Relaxed structures: Fm-3m Ag(111) on Pm-3m HfIr3(111)

4 cells of Ag(111) on 1 of HfIr3(111), with [01-1] along [10-1]; the film is strained by −3.8% and −3.8% in the plane and +3.2% along its normal. The learned potential PET-MAD placed the film on the substrate, for up to three pairs of terminations. DFT then relaxed up to 6 Å on each side of the interface, with the rest of the substrate held and the rest of the film rigid, and the same atoms of each slab alone.

The strained slab of Fm-3m Ag(111) alone (Ag20), relaxed in r2SCAN+rVV10:
20
Lattice="5.5522 0 0 -2.7761 4.8083 0 0 0 23.04" pbc="T T F"
Ag 1.385 0.811 6.652
Ag 4.161 0.811 6.652
Ag -0.003 3.215 6.652
Ag 2.773 3.215 6.652
Ag -0.003 1.613 9.1
Ag 2.773 1.613 9.1
Ag -1.391 4.017 9.1
Ag 1.385 4.017 9.1
Ag -0.004 0.012 11.52
Ag 2.772 0.012 11.52
Ag -1.392 2.417 11.52
Ag 1.384 2.417 11.52
Ag 1.389 0.813 13.94
Ag 4.165 0.813 13.94
Ag 0 3.217 13.94
Ag 2.777 3.217 13.94
Ag 0 1.615 16.388
Ag 2.776 1.615 16.388
Ag -1.389 4.019 16.388
Ag 1.388 4.019 16.388
